Relaxed crystal structures

Ba2BiPaO6 (Fm-3m), relaxed in r2SCAN:
{"group": "Fm-3m", "cell": {"a": 8.946}, "sites": [["Ba", "8c", 0.25, 0.25, 0.25], ["Pa", "4b", 0.5, 0.5, 0.5], ["Bi", "4a", 0, 0, 0], ["O", "24e", 0.2586, 0, 0]]}

Ba2BiAcO6 (Fm-3m), relaxed in r2SCAN:
{"group": "Fm-3m", "cell": {"a": 8.974}, "sites": [["Ba", "8c", 0.25, 0.25, 0.25], ["Ac", "4b", 0.5, 0.5, 0.5], ["Bi", "4a", 0, 0, 0], ["O", "24e", 0.2331, 0, 0]]}

Ba2BiAcO6 (C2/m), relaxed in r2SCAN:
{"group": "I2/m", "cell": {"a": 6.354, "b": 6.272, "c": 8.878, "beta": 88.68}, "sites": [["Ba", "4i", 0.5125, 0, 0.254], ["Bi", "2a", 0, 0, 0], ["Ac", "2c", 0.5, 0.5, 0], ["O", "4i", 0.0885, 0, 0.2288], ["O", "8j", 0.2282, 0.2365, -0.0507]]}

Ba2YBiO6 (C2/m), relaxed in r2SCAN:
{"group": "I2/m", "cell": {"a": 6.102, "b": 6.069, "c": 8.568, "beta": 89.88}, "sites": [["Ba", "4i", 0.5028, 0, 0.2506], ["Bi", "2a", 0, 0, 0], ["Y", "2c", 0.5, 0.5, 0], ["O", "4i", 0.0526, 0, 0.2422], ["O", "8j", 0.2417, 0.2434, -0.0278]]}

Ba2BiAcO6 (F-43m), relaxed in r2SCAN:
{"group": "F-43m", "cell": {"a": 8.992}, "sites": [["Ba", "4c", 0.25, 0.25, 0.25], ["Ac", "4d", 0.75, 0.75, 0.75], ["Ba", "4b", 0.5, 0.5, 0.5], ["Bi", "4a", 0, 0, 0], ["O", "24f", 0.2299, 0, 0]]}
